Relaxed crystal structures

Y3HgC (Imma), relaxed in r2SCAN:
{"group": "Imma", "cell": {"a": 6.966, "b": 9.677, "c": 6.903}, "sites": [["Y", "4e", 0, 0.25, 0.0764], ["Y", "8g", 0.25, 0.5382, 0.25], ["Hg", "4e", 0, 0.25, 0.51], ["C", "4a", 0, 0, 0]]}

Y3AlC (Pm-3m), no spin, relaxed in r2SCAN:
{"group": "Pm-3m", "cell": {"a": 4.887}, "sites": [["Y", "3c", 0, 0.5, 0.5], ["Al", "1a", 0, 0, 0], ["C", "1b", 0.5, 0.5, 0.5]]}

Pr2C2H (C2/c), relaxed in r2SCAN:
{"group": "C2/c", "cell": {"a": 13.059, "b": 4.437, "c": 6.656, "beta": 108.28}, "sites": [["Pr", "8f", 0.1359, 0.1855, 0.1062], ["C", "8f", 0.2216, 0.37, 0.5133], ["H", "4e", 0, 0.9305, 0.25]]}

Pr2C2H (C2/m), relaxed in r2SCAN:
{"group": "C2/m", "cell": {"a": 7.658, "b": 3.725, "c": 7.346, "beta": 123.69}, "sites": [["Pr", "4i", 0.4831, 0, 0.238], ["C", "4i", 0.1048, 0, 0.0613], ["H", "2c", 0, 0, 0.5]]}

CaLaC (C2/m), relaxed in r2SCAN:
{"group": "C2/m", "cell": {"a": 7.529, "b": 3.862, "c": 13.031, "beta": 95.24}, "sites": [["Ca", "4i", 0.1268, 0, 0.3772], ["La", "4i", 0.38, 0, 0.1149], ["C", "4i", 0.0799, 0, 0.0275]]}

CaLaC (R3m), relaxed in r2SCAN:
{"group": "R3m", "cell": {"a": 3.795, "c": 20.333}, "sites": [["C", "3a", 0, 0, 0], ["La", "3a", 0, 0, 0.2728], ["Ca", "3a", 0, 0, 0.74]]}
